Relaxed point defects in GeSi4H2 (P-3m1)

Each is one defect in a periodic cell, named by the atoms that it adds and removes. Nearby atoms may have rearranged, and its site needn't be the most stable one. Unless it was free, the lattice is the bulk crystal's, which may come from another functional.

One Ge vacancy (Ge13H28Si56, charge -2), loosely relaxed in r2SCAN+rVV10:
97
Lattice="7.7491 6.7109 0 9.6864 -3.3555 0 3.8746 0 -19.3007" pbc="T T T"
Ge 9.932 -1.183 -18.888
Ge 15.333 2.124 -18.899
Ge 7.503 2.248 -18.868
Ge 11.626 2.157 -18.891
Ge 19.459 2.389 -18.886
Ge 13.637 5.678 -18.895
Si 13.587 -1.13 -16.647
Si 9.759 -1.141 -16.466
Si 7.704 2.226 -16.455
Si 11.652 2.212 -16.466
Si 15.463 2.21 -16.477
Si 19.407 2.273 -16.463
Si 13.587 5.623 -16.468
Si 9.684 1.124 -15.759
Si 17.449 1.14 -15.765
Si 15.528 4.476 -15.769
Si 11.729 -2.192 -15.681
Si 13.563 1.037 -15.695
Si 5.75 1.155 -15.67
Si 11.652 4.474 -15.749
H 9.652 1.12 -14.259
H 17.429 1.155 -14.265
H 15.536 4.468 -14.268
H 11.627 -2.256 -14.18
H 5.847 1.089 -14.17
H 13.548 1.148 -14.193
H 11.657 4.475 -14.248
H 9.686 -1.114 -13.066
H 13.56 -1.109 -13.095
H 7.759 2.247 -13.066
H 11.604 2.234 -13.067
H 15.5 2.242 -13.071
H 9.682 5.573 -13.072
H 13.582 5.573 -13.073
Si 5.818 -1.117 -11.585
Si 9.689 -1.111 -11.577
Si 13.563 -1.11 -11.603
Si 7.753 2.245 -11.576
Si 11.618 2.24 -11.578
Si 15.5 2.243 -11.581
Si 9.687 5.594 -11.583
Si 3.875 -0.002 -10.851
Si 7.748 -0.005 -10.827
Si 11.626 -0.008 -10.828
Si 15.493 -0.006 -10.837
Si 13.556 3.347 -10.835
Si 9.684 3.352 -10.821
Si 17.435 3.351 -10.831
Si 3.878 0.005 -8.504
Si 7.754 0.006 -8.478
Si 11.627 0.004 -8.477
Si 5.815 3.36 -8.488
Si 9.692 3.362 -8.477
Si 13.566 3.358 -8.489
Si 17.441 3.361 -8.483
Si 11.63 -2.246 -7.735
Si 5.807 1.111 -7.74
Si 9.686 1.117 -7.724
Si 13.563 1.113 -7.732
Si 7.749 4.468 -7.735
Si 11.63 4.472 -7.738
Si 15.498 4.466 -7.732
H 11.649 -2.255 -6.245
H 5.788 1.114 -6.249
H 9.677 1.144 -6.233
H 13.574 1.122 -6.241
H 7.746 4.474 -6.245
H 11.643 4.489 -6.247
H 15.491 4.46 -6.242
H 9.702 -1.11 -5.217
H 11.629 2.233 -5.059
H 7.648 2.25 -5.062
H 9.684 5.567 -5.057
H 5.863 -1.108 -5.026
H 3.843 2.242 -5.028
H 15.539 2.23 -5.032
Si 9.689 -1.095 -3.717
Si 7.721 2.226 -3.563
Si 11.587 2.226 -3.558
Si 9.679 5.603 -3.556
Si 5.833 -1.125 -3.525
Si 3.834 2.23 -3.527
Si 15.509 2.249 -3.531
Si 7.82 -2.2 -2.814
Si 11.556 -2.22 -2.806
Si 5.779 1.127 -2.784
Si 9.645 1.11 -2.825
Si 13.549 1.138 -2.812
Si 7.758 4.465 -2.793
Si 11.626 4.476 -2.821
Ge 11.093 -2.124 -0.368
Ge 8.335 -1.984 -0.41
Ge 9.538 0.652 -0.389
Ge 5.666 1.105 -0.367
Ge 13.551 1.183 -0.397
Ge 7.802 4.436 -0.37
Ge 11.711 4.418 -0.408

One Ge vacancy (Ge13H28Si56, charge -1, atomic moments summing to 0.5 μB), loosely relaxed in r2SCAN+rVV10:
97
Lattice="7.7491 6.7109 0 9.6864 -3.3555 0 3.8746 0 -19.3007" pbc="T T T"
Ge 9.895 -1.201 -18.9
Ge 7.549 2.227 -18.885
Ge 19.465 2.264 -18.88
Ge 13.617 5.68 -18.914
Ge 11.644 2.118 -18.802
Ge 15.375 2.163 -18.828
Si 13.568 -0.901 -16.731
Si 9.731 -1.06 -16.494
Si 7.729 2.315 -16.481
Si 19.409 2.341 -16.471
Si 13.573 5.701 -16.499
Si 11.622 2.315 -16.394
Si 15.495 2.322 -16.42
Si 11.728 -2.086 -15.815
Si 5.733 1.272 -15.822
Si 9.668 1.187 -15.734
Si 13.567 1.193 -15.652
Si 17.462 1.217 -15.736
Si 11.649 4.58 -15.718
Si 15.517 4.587 -15.743
H 11.8 -2.087 -14.316
H 5.642 1.274 -14.324
H 9.58 1.109 -14.241
H 13.576 1.152 -14.155
H 17.48 1.184 -14.24
H 11.675 4.596 -14.221
H 15.509 4.599 -14.246
H 5.811 -1.057 -13.084
H 9.713 -1.135 -13.071
H 13.554 -1.11 -13.069
H 7.711 2.222 -13.085
H 11.608 2.227 -13.097
H 15.538 2.254 -13.083
H 9.671 5.655 -13.076
Si 5.812 -1.093 -11.593
Si 9.692 -1.111 -11.579
Si 13.56 -1.104 -11.579
Si 7.741 2.247 -11.593
Si 11.618 2.246 -11.605
Si 15.507 2.253 -11.591
Si 9.685 5.62 -11.584
Si 9.681 3.362 -10.865
Si 13.556 3.36 -10.87
Si 3.873 0.005 -10.828
Si 7.749 0.001 -10.839
Si 11.622 0.003 -10.836
Si 15.493 0.004 -10.84
Si 17.433 3.357 -10.816
Si 3.878 0.004 -8.478
Si 7.755 0.004 -8.491
Si 11.626 0.007 -8.489
Si 5.813 3.363 -8.493
Si 9.689 3.361 -8.515
Si 13.565 3.361 -8.519
Si 17.439 3.358 -8.469
Si 9.687 1.119 -7.752
Si 11.626 4.458 -7.754
Si 11.626 -2.24 -7.731
Si 5.816 1.115 -7.741
Si 13.559 1.119 -7.749
Si 7.752 4.457 -7.744
Si 15.491 4.465 -7.743
H 9.687 1.147 -6.263
H 13.551 1.142 -6.256
H 7.76 4.427 -6.252
H 11.638 4.429 -6.261
H 15.468 4.46 -6.251
H 11.634 -2.234 -6.239
H 5.832 1.128 -6.249
H 9.661 -1.043 -5.167
H 9.663 5.483 -5.073
H 5.844 -1.143 -5.036
H 7.844 2.066 -4.958
H 11.467 2.073 -4.971
H 15.566 2.124 -5.049
H 3.882 2.223 -5.031
Si 9.682 -1.152 -3.675
Si 15.514 2.152 -3.553
Si 9.675 5.515 -3.576
Si 5.819 -1.194 -3.54
Si 7.781 2.108 -3.461
Si 11.548 2.12 -3.476
Si 3.853 2.175 -3.534
Si 7.798 -2.296 -2.859
Si 1.886 1.056 -2.862
Si 5.788 1.056 -2.782
Si 13.55 1.078 -2.811
Si 7.764 4.381 -2.795
Si 11.619 4.399 -2.835
Si 9.669 0.967 -2.605
Ge 8.198 -2.173 -0.464
Ge 11.157 -2.143 -0.458
Ge 5.706 1.083 -0.374
Ge 13.537 1.15 -0.404
Ge 7.831 4.362 -0.385
Ge 11.685 4.419 -0.427
Ge 9.61 0.548 -0.075

One Si vacancy (Ge14H28Si55, charge -2), loosely relaxed in r2SCAN+rVV10:
97
Lattice="7.7491 6.7109 0 9.6864 -3.3555 0 3.8746 0 -19.3007" pbc="T T T"
Ge 9.933 -1.187 -18.904
Ge 15.325 2.122 -18.92
Ge 7.503 2.241 -18.879
Ge 11.627 2.155 -18.903
Ge 19.456 2.388 -18.9
Ge 13.639 5.672 -18.914
Ge 13.587 -1.131 -16.72
Si 9.754 -1.14 -16.482
Si 7.712 2.218 -16.466
Si 11.655 2.222 -16.475
Si 15.465 2.211 -16.499
Si 19.396 2.271 -16.478
Si 13.589 5.617 -16.487
Si 9.694 1.125 -15.774
Si 17.444 1.133 -15.787
Si 11.648 4.484 -15.766
Si 15.527 4.474 -15.794
Si 11.697 -2.207 -15.678
Si 5.779 1.135 -15.669
Si 13.565 1.07 -15.692
H 9.658 1.114 -14.274
H 17.422 1.162 -14.287
H 11.659 4.491 -14.265
H 15.536 4.471 -14.293
H 11.593 -2.271 -14.177
H 5.88 1.065 -14.169
H 13.559 1.182 -14.191
H 9.676 -1.11 -13.1
H 13.552 -1.1 -13.138
H 7.77 2.242 -13.101
H 11.596 2.234 -13.103
H 15.513 2.247 -13.109
H 9.667 5.564 -13.107
H 13.59 5.574 -13.111
Si 5.82 -1.115 -11.623
Si 9.688 -1.108 -11.611
Si 13.562 -1.106 -11.645
Si 7.755 2.246 -11.612
Si 11.618 2.244 -11.614
Si 15.503 2.246 -11.62
Si 9.685 5.596 -11.618
Si 3.876 0.001 -10.891
Si 7.748 -0.002 -10.859
Si 11.627 -0.004 -10.864
Si 15.494 -0.004 -10.876
Si 13.559 3.35 -10.873
Si 9.685 3.355 -10.853
Si 17.435 3.354 -10.862
Si 3.88 0.007 -8.541
Si 7.755 0.008 -8.509
Si 11.629 0.006 -8.512
Si 5.817 3.362 -8.526
Si 9.694 3.364 -8.508
Si 13.568 3.36 -8.525
Si 17.443 3.364 -8.513
Si 11.634 -2.244 -7.766
Si 5.807 1.114 -7.773
Si 9.689 1.118 -7.755
Si 13.566 1.115 -7.767
Si 7.75 4.47 -7.767
Si 11.632 4.475 -7.771
Si 15.498 4.468 -7.763
H 11.661 -2.25 -6.276
H 5.79 1.122 -6.282
H 9.687 1.14 -6.264
H 13.58 1.125 -6.276
H 7.74 4.475 -6.276
H 11.647 4.498 -6.28
H 15.485 4.464 -6.272
H 9.695 -1.127 -5.24
H 11.649 2.232 -5.082
H 7.604 2.259 -5.081
H 9.667 5.547 -5.073
H 5.868 -1.097 -5.039
H 3.851 2.24 -5.043
H 15.535 2.215 -5.043
Si 9.684 -1.101 -3.74
Si 7.71 2.227 -3.585
Si 11.589 2.224 -3.581
Si 9.673 5.594 -3.573
Si 5.831 -1.124 -3.539
Si 3.836 2.226 -3.542
Si 15.505 2.242 -3.543
Si 9.641 1.112 -2.864
Si 7.817 -2.205 -2.832
Si 11.555 -2.225 -2.835
Si 5.778 1.125 -2.791
Si 13.545 1.133 -2.822
Si 7.753 4.461 -2.802
Si 11.625 4.473 -2.841
Ge 11.106 -2.135 -0.403
Ge 8.333 -1.987 -0.431
Ge 9.534 0.66 -0.429
Ge 5.666 1.102 -0.377
Ge 13.547 1.18 -0.407
Ge 7.798 4.433 -0.381
Ge 11.714 4.415 -0.429

One Si vacancy (Ge14H28Si55, charge -1, atomic moments summing to 0.6 μB), loosely relaxed in r2SCAN+rVV10:
97
Lattice="7.7491 6.7109 0 9.6864 -3.3555 0 3.8746 0 -19.3007" pbc="T T T"
Ge 9.885 -1.183 -18.88
Ge 11.614 2.123 -18.859
Ge 15.382 2.159 -18.883
Ge 7.555 2.27 -18.862
Ge 19.483 2.351 -18.871
Ge 13.602 5.734 -18.891
Ge 13.581 -1.107 -16.748
Si 9.748 -1.136 -16.466
Si 7.717 2.232 -16.452
Si 15.467 2.22 -16.47
Si 19.4 2.283 -16.457
Si 13.582 5.639 -16.472
Si 11.656 2.219 -16.445
Si 9.689 1.126 -15.757
Si 17.449 1.144 -15.769
Si 11.65 4.49 -15.757
Si 15.52 4.486 -15.783
Si 11.708 -2.187 -15.68
Si 13.571 1.066 -15.677
Si 5.768 1.162 -15.674
H 9.648 1.102 -14.261
H 17.43 1.171 -14.273
H 11.661 4.483 -14.261
H 15.517 4.472 -14.285
H 11.612 -2.254 -14.184
H 5.854 1.096 -14.177
H 13.563 1.169 -14.181
H 9.678 -1.119 -13.098
H 13.552 -1.101 -13.127
H 7.765 2.243 -13.102
H 11.598 2.232 -13.105
H 15.513 2.249 -13.105
H 9.673 5.576 -13.105
H 13.584 5.588 -13.112
Si 5.818 -1.113 -11.622
Si 9.688 -1.111 -11.608
Si 13.562 -1.108 -11.635
Si 7.754 2.247 -11.611
Si 11.618 2.242 -11.614
Si 15.504 2.246 -11.615
Si 9.686 5.597 -11.615
Si 3.876 0 -10.885
Si 7.748 -0.002 -10.862
Si 11.626 -0.005 -10.866
Si 15.494 -0.004 -10.874
Si 9.685 3.354 -10.859
Si 13.557 3.35 -10.877
Si 17.436 3.352 -10.86
Si 3.88 0.007 -8.536
Si 7.754 0.007 -8.513
Si 11.63 0.005 -8.515
Si 5.816 3.362 -8.526
Si 9.693 3.362 -8.514
Si 13.566 3.361 -8.529
Si 17.442 3.362 -8.51
Si 11.633 -2.244 -7.77
Si 5.809 1.114 -7.776
Si 9.69 1.116 -7.766
Si 13.565 1.116 -7.773
Si 7.75 4.466 -7.771
Si 11.63 4.473 -7.776
Si 15.496 4.467 -7.77
H 11.661 -2.247 -6.279
H 5.798 1.124 -6.284
H 9.689 1.132 -6.274
H 13.575 1.13 -6.281
H 7.746 4.46 -6.279
H 11.639 4.488 -6.284
H 15.478 4.461 -6.278
H 9.683 -1.134 -5.251
H 5.845 -1.106 -5.061
H 7.655 2.221 -5.061
H 11.622 2.21 -5.069
H 15.554 2.207 -5.056
H 3.857 2.253 -5.057
H 9.661 5.561 -5.075
Si 9.675 -1.136 -3.756
Si 5.817 -1.138 -3.565
Si 3.84 2.226 -3.56
Si 7.716 2.204 -3.565
Si 11.593 2.209 -3.572
Si 15.509 2.222 -3.561
Si 9.672 5.583 -3.579
Si 7.791 -2.227 -2.864
Si 1.879 1.126 -2.859
Si 9.655 1.064 -2.865
Si 5.772 1.107 -2.809
Si 13.553 1.126 -2.832
Si 7.758 4.447 -2.809
Si 11.617 4.463 -2.848
Ge 8.2 -2.046 -0.463
Ge 11.165 -2.047 -0.444
Ge 9.605 0.698 -0.428
Ge 5.67 1.091 -0.401
Ge 13.567 1.194 -0.424
Ge 7.824 4.405 -0.396
Ge 11.672 4.451 -0.439

One H vacancy (Ge14H27Si56, charge -1), loosely relaxed in r2SCAN+rVV10:
97
Lattice="7.7491 6.7109 0 9.6864 -3.3555 0 3.8746 0 -19.3007" pbc="T T T"
Ge 9.69 -1.126 -18.86
Ge 11.625 2.23 -18.865
Ge 15.496 2.233 -18.861
Ge 19.37 2.227 -18.86
Ge 13.57 -1.138 -18.827
Ge 7.732 2.222 -18.828
Ge 13.563 5.6 -18.83
Si 11.621 2.224 -16.456
Si 15.487 2.229 -16.451
Si 13.645 -1.187 -16.408
Si 9.694 -1.128 -16.449
Si 7.653 2.174 -16.406
Si 19.368 2.214 -16.448
Si 13.562 5.682 -16.411
Si 11.647 -2.236 -15.732
Si 9.662 1.135 -15.736
Si 13.557 1.086 -15.737
Si 17.427 1.094 -15.733
Si 11.652 4.483 -15.737
Si 15.482 4.49 -15.735
Si 5.811 1.117 -15.366
H 11.619 -2.253 -14.235
H 9.685 1.115 -14.239
H 13.555 1.113 -14.24
H 17.419 1.12 -14.236
H 11.621 4.47 -14.24
H 15.499 4.475 -14.238
H 9.689 -1.119 -13.066
H 13.566 -1.097 -13.077
H 7.737 2.236 -13.075
H 11.621 2.237 -13.062
H 15.492 2.238 -13.064
H 9.678 5.584 -13.068
H 13.568 5.592 -13.08
Si 5.813 -1.115 -11.589
Si 9.688 -1.11 -11.574
Si 13.56 -1.105 -11.586
Si 7.751 2.245 -11.583
Si 11.624 2.245 -11.57
Si 15.497 2.242 -11.573
Si 9.687 5.598 -11.577
Si 3.875 0 -10.846
Si 7.744 -0.004 -10.837
Si 11.622 -0.003 -10.827
Si 15.497 -0.006 -10.833
Si 9.684 3.352 -10.829
Si 13.559 3.352 -10.829
Si 17.433 3.352 -10.834
Si 3.879 0.009 -8.495
Si 7.755 0.007 -8.487
Si 11.627 0.009 -8.479
Si 5.816 3.363 -8.483
Si 9.691 3.364 -8.48
Si 13.566 3.363 -8.481
Si 17.44 3.363 -8.484
Si 11.627 -2.241 -7.737
Si 5.813 1.114 -7.738
Si 9.687 1.116 -7.732
Si 13.563 1.116 -7.732
Si 7.75 4.471 -7.734
Si 11.627 4.473 -7.736
Si 15.5 4.471 -7.735
H 7.752 -2.234 -6.242
H 11.633 -2.238 -6.244
H 5.814 1.116 -6.246
H 9.686 1.126 -6.24
H 13.564 1.124 -6.239
H 7.752 4.477 -6.241
H 11.632 4.486 -6.244
H 5.818 -1.113 -5.088
H 9.686 -1.114 -5.094
H 3.886 2.242 -5.094
H 7.752 2.242 -5.083
H 15.501 2.239 -5.088
H 11.628 2.252 -5.085
H 9.691 5.59 -5.093
Si 5.813 -1.115 -3.591
Si 9.685 -1.118 -3.599
Si 3.876 2.239 -3.598
Si 7.748 2.239 -3.587
Si 11.624 2.24 -3.589
Si 15.499 2.237 -3.592
Si 9.687 5.593 -3.597
Si 1.941 1.131 -2.86
Si 7.753 -2.225 -2.847
Si 5.811 1.132 -2.843
Si 9.69 1.128 -2.848
Si 13.564 1.13 -2.847
Si 7.754 4.488 -2.845
Si 11.627 4.49 -2.846
Ge 1.936 1.124 -0.455
Ge 7.758 -2.23 -0.438
Ge 5.801 1.132 -0.434
Ge 9.69 1.109 -0.438
Ge 13.56 1.114 -0.435
Ge 7.763 4.489 -0.435
Ge 11.618 4.487 -0.437

One interstitial Ge atom (Ge15H28Si56, charge +2), relaxed in r2SCAN+rVV10:
99
Lattice="7.7491 6.7109 0 9.6864 -3.3555 0 3.8746 0 -19.3007" pbc="T T T"
Ge 9.684 -1.11 -18.766
Ge 13.569 -1.111 -18.77
Ge 7.759 2.244 -18.774
Ge 11.631 2.233 -18.761
Ge 19.383 2.243 -18.764
Ge 13.563 5.602 -18.778
Ge 15.506 2.24 -18.74
Si 9.647 -1.106 -16.362
Si 13.548 -1.106 -16.351
Si 11.621 2.181 -16.356
Si 7.791 2.257 -16.374
Si 13.57 5.564 -16.354
Si 15.5 2.23 -16.336
Si 19.36 2.225 -16.348
Si 5.841 1.138 -15.676
Si 11.591 -2.217 -15.639
Si 9.681 1.117 -15.577
Si 13.572 1.128 -15.573
Si 17.431 1.126 -15.577
Si 11.621 4.439 -15.637
Si 15.5 4.466 -15.574
H 11.572 -2.205 -14.123
H 9.672 1.115 -14.085
H 13.554 1.117 -14.081
H 17.453 1.108 -14.086
H 5.917 1.179 -14.143
H 11.638 4.396 -14.117
H 15.493 4.49 -14.081
Ge 4.044 0.044 -13.771
H 5.839 -1.082 -13.162
H 9.673 -1.131 -13.188
H 13.622 -1.117 -13.162
H 7.745 2.237 -13.173
H 11.607 2.241 -13.203
H 15.54 2.218 -13.186
H 9.672 5.588 -13.161
Si 9.684 -1.122 -11.697
Si 11.627 2.235 -11.712
Si 15.516 2.243 -11.696
Si 7.76 2.253 -11.681
Si 9.659 5.581 -11.65
Si 5.855 -1.122 -11.624
Si 13.581 -1.075 -11.633
Si 13.56 3.317 -10.951
Si 3.87 -0.007 -10.93
Si 7.781 0.019 -10.916
Si 11.603 -0.005 -10.947
Si 15.529 0.011 -10.907
Si 9.703 3.33 -10.924
Si 17.422 3.362 -10.911
Si 3.893 0.008 -8.552
Si 7.766 0.005 -8.565
Si 11.639 0.008 -8.596
Si 5.827 3.368 -8.558
Si 9.699 3.357 -8.576
Si 13.577 3.361 -8.597
Si 17.448 3.357 -8.562
Si 11.63 -2.232 -7.841
Si 5.832 1.12 -7.827
Si 9.706 1.112 -7.833
Si 13.565 1.117 -7.84
Si 7.767 4.466 -7.82
Si 11.638 4.458 -7.845
Si 15.505 4.467 -7.832
H 11.654 4.492 -6.352
H 11.675 -2.224 -6.347
H 5.796 1.103 -6.335
H 9.734 1.111 -6.341
H 13.544 1.14 -6.347
H 7.778 4.466 -6.327
H 15.483 4.467 -6.34
H 5.828 -1.102 -4.987
H 9.699 -1.107 -4.986
H 7.77 2.246 -4.985
H 11.653 2.234 -4.983
H 3.896 2.273 -4.98
H 15.498 2.251 -4.984
H 9.701 5.611 -4.99
Si 5.822 -1.11 -3.492
Si 9.694 -1.107 -3.491
Si 7.762 2.245 -3.49
Si 11.637 2.246 -3.488
Si 15.505 2.248 -3.49
Si 3.888 2.253 -3.484
Si 9.694 5.603 -3.495
Si 7.763 -2.217 -2.753
Si 1.949 1.14 -2.763
Si 5.827 1.137 -2.759
Si 9.702 1.138 -2.753
Si 7.759 4.495 -2.758
Si 11.633 4.497 -2.758
Si 13.575 1.144 -2.744
Ge 1.947 1.141 -0.353
Ge 5.823 1.135 -0.353
Ge 7.754 -2.218 -0.34
Ge 9.702 1.145 -0.342
Ge 13.565 1.138 -0.337
Ge 7.754 4.48 -0.345
Ge 11.631 4.48 -0.343

One interstitial Ge atom (Ge15H28Si56, charge -2), relaxed in r2SCAN+rVV10:
99
Lattice="7.7491 6.7109 0 9.6864 -3.3555 0 3.8746 0 -19.3007" pbc="T T T"
Ge 9.783 -1.21 -18.997
Ge 15.548 2.139 -18.992
Ge 7.841 2.163 -19.021
Ge 11.728 2.157 -19.012
Ge 19.448 2.203 -18.984
Ge 13.649 5.529 -18.997
Ge 13.629 -1.143 -18.685
Si 9.798 -1.251 -16.595
Si 7.909 2.115 -16.634
Si 11.757 2.11 -16.61
Si 15.601 2.081 -16.579
Si 13.685 5.445 -16.601
Si 9.78 5.477 -16.583
Si 13.724 -1.313 -15.995
Si 9.824 1.007 -15.874
Si 17.55 0.981 -15.853
Si 15.616 4.33 -15.863
Si 11.729 4.358 -15.861
Si 6.095 0.928 -15.824
Si 11.672 -2.388 -15.736
Si 13.667 1.031 -15.732
H 9.797 1.022 -14.379
H 17.562 0.99 -14.359
H 11.721 4.348 -14.364
H 15.6 4.35 -14.366
H 11.358 -2.518 -14.277
H 13.606 1.385 -14.279
H 15.389 -0.418 -13.739
Ge 5.131 1.447 -13.715
H 13.463 5.38 -12.952
H 9.76 -1.027 -12.868
H 7.848 2.309 -12.943
H 15.368 2.34 -12.928
H 9.536 5.539 -12.925
H 12.959 -0.789 -12.793
H 11.508 2.139 -12.823
Si 5.689 -1.102 -11.48
Si 7.662 2.266 -11.465
Si 9.62 -1.066 -11.38
Si 13.357 -1.027 -11.364
Si 15.383 2.277 -11.436
Si 9.575 5.606 -11.433
Si 11.508 2.249 -11.332
Si 3.757 0.048 -10.765
Si 7.633 0.01 -10.754
Si 15.38 0.014 -10.765
Si 17.331 3.377 -10.698
Si 9.571 3.374 -10.634
Si 13.459 3.374 -10.642
Si 11.478 0.054 -10.471
Si 3.777 0.02 -8.41
Si 7.655 0.023 -8.401
Si 5.727 3.383 -8.407
Si 17.351 3.377 -8.353
Si 9.606 3.386 -8.293
Si 13.482 3.365 -8.3
Si 11.506 0.039 -8.152
Si 5.716 1.129 -7.667
Si 11.542 -2.253 -7.577
Si 13.508 1.123 -7.554
Si 7.648 4.485 -7.606
Si 11.55 4.504 -7.589
Si 15.421 4.502 -7.615
Si 9.542 1.143 -7.531
H 5.729 1.131 -6.176
H 11.577 -2.371 -6.093
H 7.719 -2.161 -6.127
H 13.652 1.121 -6.07
H 7.627 4.493 -6.116
H 11.563 4.574 -6.101
H 9.402 1.166 -6.048
H 5.914 -1.161 -5.182
H 9.752 -1.21 -5.191
H 3.879 2.178 -5.169
H 7.728 2.239 -5.202
H 11.701 2.201 -5.228
H 15.568 2.282 -5.178
H 9.717 5.599 -5.16
Si 5.882 -1.156 -3.691
Si 9.746 -1.158 -3.697
Si 3.916 2.197 -3.676
Si 7.792 2.211 -3.712
Si 11.679 2.202 -3.732
Si 15.561 2.225 -3.687
Si 9.737 5.573 -3.668
Si 5.871 1.091 -2.969
Si 9.743 1.103 -3
Si 13.624 1.102 -2.975
Si 7.805 4.448 -2.955
Si 11.687 4.444 -2.972
Si 7.818 -2.254 -2.914
Si 1.989 1.099 -2.898
Ge 9.759 0.992 -0.589
Ge 5.909 1.052 -0.573
Ge 13.645 1.077 -0.567
Ge 7.824 4.427 -0.553
Ge 11.71 4.402 -0.566
Ge 7.91 -2.238 -0.517
Ge 1.942 1.109 -0.486

One interstitial Ge atom (Ge15H28Si56, charge +1, atomic moments summing to 0.4 μB), relaxed in r2SCAN+rVV10:
99
Lattice="7.7491 6.7109 0 9.6864 -3.3555 0 3.8746 0 -19.3007" pbc="T T T"
Ge 9.681 -1.11 -18.77
Ge 13.568 -1.108 -18.771
Ge 7.754 2.24 -18.769
Ge 11.629 2.23 -18.762
Ge 15.504 2.236 -18.757
Ge 19.377 2.236 -18.775
Ge 13.572 5.593 -18.783
Si 9.663 -1.102 -16.367
Si 13.564 -1.112 -16.359
Si 11.633 2.196 -16.353
Si 15.507 2.232 -16.35
Si 19.37 2.234 -16.365
Si 7.778 2.251 -16.362
Si 13.578 5.57 -16.37
Si 11.611 -2.22 -15.65
Si 5.834 1.123 -15.662
Si 9.687 1.123 -15.595
Si 13.58 1.122 -15.595
Si 17.444 1.133 -15.601
Si 11.631 4.464 -15.644
Si 15.507 4.471 -15.598
H 11.552 -2.207 -14.136
H 9.675 1.115 -14.103
H 13.567 1.121 -14.102
H 17.447 1.117 -14.108
H 5.903 1.165 -14.125
H 11.628 4.391 -14.126
H 15.501 4.481 -14.105
Ge 4.01 0.043 -13.789
H 9.677 -1.13 -13.168
H 7.746 2.237 -13.166
H 11.616 2.239 -13.18
H 15.536 2.221 -13.167
H 13.581 -1.078 -13.145
H 9.654 5.58 -13.148
H 13.614 5.586 -13.148
Si 9.691 -1.117 -11.676
Si 7.758 2.244 -11.673
Si 11.626 2.243 -11.687
Si 15.521 2.235 -11.676
Si 5.848 -1.127 -11.619
Si 13.573 -1.083 -11.62
Si 9.675 5.593 -11.636
Si 3.887 -0.002 -10.93
Si 7.777 0.009 -10.909
Si 11.608 0.005 -10.924
Si 15.526 0.003 -10.904
Si 9.694 3.343 -10.917
Si 13.571 3.322 -10.93
Si 17.431 3.359 -10.903
Si 7.763 0.007 -8.557
Si 11.635 0.005 -8.573
Si 5.827 3.363 -8.555
Si 9.701 3.362 -8.566
Si 13.573 3.359 -8.579
Si 17.45 3.362 -8.555
Si 3.886 0.006 -8.548
Si 11.634 -2.236 -7.817
Si 5.822 1.114 -7.815
Si 9.7 1.115 -7.822
Si 13.568 1.114 -7.829
Si 7.765 4.469 -7.818
Si 11.637 4.465 -7.824
Si 15.505 4.467 -7.828
H 11.639 -2.212 -6.325
H 5.828 1.117 -6.322
H 9.718 1.124 -6.329
H 13.556 1.129 -6.336
H 7.774 4.472 -6.325
H 11.653 4.463 -6.331
H 15.492 4.468 -6.335
H 5.831 -1.105 -4.997
H 9.693 -1.102 -4.993
H 11.647 2.238 -4.995
H 15.507 2.25 -4.99
H 3.89 2.259 -4.991
H 7.766 2.256 -4.996
H 9.694 5.607 -4.995
Si 5.824 -1.107 -3.503
Si 9.694 -1.107 -3.498
Si 3.885 2.249 -3.497
Si 7.76 2.249 -3.501
Si 11.636 2.247 -3.5
Si 15.508 2.249 -3.495
Si 9.694 5.604 -3.501
Si 7.761 -2.215 -2.758
Si 1.948 1.14 -2.764
Si 5.826 1.14 -2.767
Si 9.7 1.141 -2.766
Si 13.575 1.14 -2.759
Si 7.761 4.495 -2.76
Si 11.636 4.497 -2.769
Ge 1.943 1.137 -0.357
Ge 5.819 1.135 -0.361
Ge 9.697 1.142 -0.358
Ge 13.564 1.133 -0.353
Ge 7.757 4.48 -0.351
Ge 11.635 4.479 -0.361
Ge 7.754 -2.217 -0.347
